Relaxed surfaces of CsNb4O10 (Cm)

Miller indices refer to the conventional cell with roughly a = 22.9 Å, b = 3.9 Å, c = 12.0 Å, beta = 96.8°. A slab's termination, or an adsorbate's site, needn't be the most stable one. Unless it was free, the lattice is the bulk crystal's, which may come from another functional.

A (100) slab (4 Cs, 16 Nb and 40 O atoms, net moment 0.5 μB), relaxed in r2SCAN with the first 28 atoms held:
60
Lattice="7.7237 0 0 0 11.9454 0 0 0 28.0576" pbc="T T F"
O 0 1.355 12.172
O 3.862 1.355 12.172
O 0 10.465 12.165
O 3.862 10.465 12.165
O 1.931 8.713 13.116
O 5.793 8.713 13.116
O 1.931 3.048 13.151
O 5.793 3.048 13.151
O 1.931 11.894 13.427
O 5.793 11.894 13.427
O 1.931 5.859 13.546
O 5.793 5.859 13.546
Nb 0 11.881 13.952
Nb 3.862 11.881 13.952
Nb 1.931 4.169 14.541
Nb 5.793 4.169 14.541
Nb 1.931 7.56 14.478
Nb 5.793 7.56 14.478
O 0 4.395 15.047
O 3.862 4.395 15.047
O 0 7.356 15.018
O 3.862 7.356 15.018
O 0 10.466 15.127
O 3.862 10.466 15.127
O 0 1.317 15.17
O 3.862 1.317 15.17
O 1.931 5.88 16.186
O 5.793 5.88 16.186
Cs 0.001 10.921 8.579
O 1.829 9.106 10.246
O 5.895 9.107 10.245
O 1.912 2.847 10.374
O 5.811 2.846 10.374
O 1.899 11.882 10.66
O 5.825 11.883 10.659
Cs 0 5.121 11.219
Cs 3.862 5.076 11.211
Nb 1.93 1.599 11.615
Nb 5.794 1.599 11.615
Nb 1.933 10.158 11.63
Nb 5.79 10.159 11.63
O 1.931 8.793 16.227
O 5.793 8.784 16.215
O 1.931 2.962 16.3
O 5.793 2.974 16.286
Nb 3.866 9.231 16.714
Nb 7.72 9.231 16.714
Nb 3.865 2.533 16.778
Nb 7.72 2.532 16.778
Nb 0 5.885 16.774
Nb 3.862 5.885 16.774
O 3.865 4.375 17.777
O 7.721 4.375 17.777
O 3.865 7.41 17.752
O 7.721 7.41 17.752
O 3.926 1.471 18.121
O 7.659 1.471 18.121
O 3.927 10.296 18.055
O 7.658 10.296 18.055
Cs 5.793 11.82 19.746

A (20-1) slab (4 Cs, 16 Nb and 40 O atoms, net moment 2.5 μB), relaxed in r2SCAN with the first 32 atoms held:
60
Lattice="3.8618 0 0 1.9309 15.9887 0 0 0 33.9445" pbc="T T F"
O 1.931 10.546 12.611
Nb 1.931 8.258 12.738
O 1.931 0.837 12.934
O 1.931 14.754 12.934
O 1.931 8.573 14.524
O 3.862 10.64 14.472
Nb 1.931 1.272 14.802
O 3.862 14.808 14.84
O 1.931 3.021 14.892
O 3.862 0.696 15.009
O 1.931 12.591 14.958
Nb 1.931 10.584 15.139
Nb 1.931 14.416 15.188
O 1.931 10.337 16.845
O 1.931 1.138 16.915
Cs 3.862 4.127 16.965
O 1.931 14.469 17.03
Nb 1.931 0.888 18.683
Nb 1.931 14.124 19.019
O 3.862 14.785 19.006
O 3.862 0.673 19.194
O 1.931 2.769 19.237
Cs 3.862 10.053 19.184
O 1.931 12.406 19.153
O 1.931 7.38 19.359
O 1.931 5.033 21.028
O 1.931 14.653 21.048
O 1.931 0.856 21.056
Nb 1.931 3.25 21.116
Nb 1.931 7.114 21.072
O 3.862 2.717 21.336
Nb 3.862 0.429 21.462
O 3.862 8.914 8.098
Nb 3.862 8.745 9.787
O 3.862 6.561 9.971
O 1.931 4.248 10.267
Nb 1.931 5.988 10.421
O 1.931 8.357 10.365
O 3.862 10.563 10.487
Cs 3.862 1.877 10.686
O 3.862 15.33 10.667
O 1.931 6.398 12.276
O 3.862 8.664 12.311
Nb 3.862 11.039 12.315
O 3.862 12.838 12.292
Nb 3.862 14.902 12.342
O 3.862 7.041 21.603
O 1.931 9.143 21.638
O 1.931 2.784 23.198
O 3.862 0.699 23.258
Cs 3.862 13.371 23.311
Nb 1.931 9.392 23.445
O 1.931 7.121 23.582
O 3.862 4.754 23.725
O 1.931 11.149 23.669
Nb 3.862 2.788 23.892
O 3.862 8.939 23.871
Nb 3.862 6.611 24.06
O 3.862 2.501 25.559
O 3.862 6.733 25.753

A (201) slab (4 Cs, 16 Nb and 40 O atoms, net moment 3.2 μB), relaxed in r2SCAN with the first 33 atoms held:
60
Lattice="3.8618 0 0 -1.9309 17.4522 0 0 0 32.9517" pbc="T T F"
O 0 10.094 12.412
O 1.931 0.881 12.521
O 0 14.277 12.514
Nb 0 16.541 12.801
O 1.931 5.692 13.804
Nb 1.931 7.4 14.103
O 0 7.983 14.304
O 1.931 9.889 14.286
O 1.931 14.054 14.388
O 0 16.093 14.558
Nb 0 10.231 14.684
O 0 12.073 14.665
Nb 0 14.055 15.048
O 1.931 7.317 16.183
O 0 9.965 16.505
O 0 14.156 16.769
Cs 0 3.237 17.012
Nb 1.931 7.371 17.967
O 1.931 1.144 18.078
O 1.931 5.483 18.412
O 1.931 9.442 18.445
O 0 7.581 18.505
Nb 0 10.108 18.514
O 0 11.809 18.794
Cs 1.931 14.143 19.122
Nb 1.931 1.021 19.825
O 1.931 3.13 20
O 0 16.597 20.225
Nb 1.931 4.893 20.283
O 0 1.217 20.405
O 1.931 7.266 20.36
O 0 5.4 20.507
O 0 9.456 20.514
O 1.931 16.052 8.137
Cs 0 12.195 9.258
Nb 1.931 16.211 9.842
O 1.931 9.991 10.083
O 0 0.887 10.22
O 1.931 14.328 10.4
O 0 16.498 10.491
Nb 1.931 1.463 10.587
O 1.931 3.222 10.573
Cs 0 5.4 11.382
Nb 1.931 9.904 11.839
O 1.931 12.018 11.995
O 1.931 8.008 12.229
Nb 1.931 13.797 12.283
O 1.931 16.12 12.376
Nb 0 7.668 20.825
O 0 14.37 21.844
Nb 0 16.077 22.05
O 1.931 0.943 22.321
O 1.931 5.205 22.383
O 1.931 16.514 22.472
O 0 7.229 22.568
O 0 3.252 22.703
Nb 0 1.369 22.852
Nb 0 5.168 23.094
O 0 1.075 24.523
O 0 5.266 24.777

A (001) slab (2 Cs, 8 Nb and 20 O atoms, net moment 1 μB), relaxed in r2SCAN with the first 14 atoms held:
30
Lattice="3.8618 0 0 -1.9309 11.7224 0 0 0 28.801" pbc="T T F"
O 1.931 2.193 12.224
O 1.931 4.825 12.434
Nb 0 5.412 12.48
Cs 1.931 11.318 12.731
O 0 3.561 13.813
Nb 1.931 3.037 13.995
O 0 6.282 14.07
O 0 10.514 14.939
O 1.931 1.554 14.99
O 1.931 4.675 15.336
Nb 0 5.126 15.818
Nb 0 11.615 16.301
O 0 0.431 16.591
O 0 3.415 16.89
O 0 6.895 8.059
O 1.931 4.919 9.25
Nb 0 5.684 9.245
O 1.931 1.848 9.438
Nb 1.931 3.153 10.539
O 0 3.801 10.751
O 0 6.563 10.937
O 0 6.361 17.047
O 0 10.414 17.907
O 1.931 1.475 18.202
Nb 0 2.166 18.281
Cs 1.931 7.895 18.771
O 0 0.201 19.595
Nb 0 11.297 19.56
O 0 3.154 19.681
O 0 9.899 20.584

A (111) slab (6 Cs, 24 Nb and 60 O atoms, net moment 3.9 μB), relaxed in r2SCAN with the first 32 atoms held:
90
Lattice="11.8804 0 0 -0.4022 12.5477 0 0 0 27.0706" pbc="T T F"
O 3.111 8.476 11.653
O 1.272 3.712 11.804
Cs 8.176 0.976 12.088
O 0.023 11.272 12.052
O 5.796 8.579 12.154
O 4.328 3.748 12.346
Nb 2.511 4.85 12.4
Nb 4.655 10.297 12.53
O 2.967 11.401 12.607
O 1.448 6.435 12.745
Nb 2.052 0.127 12.804
O 0.174 1.415 12.908
O 9.972 9.185 13.082
O 5.886 11.361 13.1
O 4.045 6.498 13.217
O 3.086 1.507 13.445
Nb 2.281 8.071 13.437
O 0.818 9.091 13.524
Nb 11.058 10.42 13.684
O 5.957 1.753 14.026
O 9.973 11.967 14.013
Nb 4.541 2.733 14.107
O 3.897 9.258 14.115
Cs 10.451 6.445 14.312
O 2.71 4.456 14.366
O 0.822 12.041 14.512
Nb 11.185 1.077 14.708
O 9.751 2.049 14.784
O 5.415 4.496 14.849
Nb 4.31 5.907 15.129
O 2.484 7.267 15.267
O 0.644 2.503 15.417
O 2.312 4.975 7.82
Cs 9.339 0.174 7.91
O 3.673 9.968 8.077
O 6.218 11.724 8.188
O 3.93 0.462 8.488
O 0.814 12.508 8.607
O 5.018 4.942 8.796
Nb 3.355 5.923 8.799
Nb 4.577 11.494 8.76
O 2.138 7.592 8.908
Nb 2.374 1.505 9.273
O 10.587 10.536 9.323
O 0.835 2.581 9.354
O 4.601 7.683 9.662
Nb 2.945 9.08 9.662
O 3.658 2.775 9.848
O 1.48 10.126 9.993
Nb -0.053 11.566 10.016
Cs 11.158 7.744 10.288
O 11.095 0.604 10.413
O 6.516 2.811 10.37
Nb 5.17 3.896 10.445
O 4.47 10.651 10.491
O 3.234 5.611 10.711
O 2.008 0.748 10.943
Nb 11.763 2.284 11.116
O 10.318 3.224 11.23
O 5.99 5.651 11.259
Nb 4.937 7.131 11.463
O 11.332 10.056 15.723
O 5.224 7.356 15.761
Cs 7.097 12.238 15.783
O 3.679 2.624 15.886
Nb 1.828 3.738 16.003
Nb 4.085 9.02 16.132
O 2.457 10.24 16.162
O 0.804 5.295 16.377
Nb 1.258 11.558 16.398
O 11.336 0.233 16.599
O 9.535 7.94 16.586
O 5.288 10.12 16.691
O 3.405 5.31 16.824
O 2.66 0.379 17.064
Nb 10.721 9.038 17.192
O 5.683 1.278 17.43
Nb 1.866 6.797 17.36
O 3.241 8.065 17.642
Nb 4.041 1.755 17.688
O 0.303 7.897 17.679
O 2.011 3.196 17.853
O 9.686 10.359 18.227
O 0.471 11.049 18.158
Nb 10.706 11.989 18.295
Nb 3.447 4.284 18.747
Cs 11.144 3.568 18.892
O 1.999 5.837 18.916
O 10.827 0.635 19.549
O 4.055 2.667 19.459
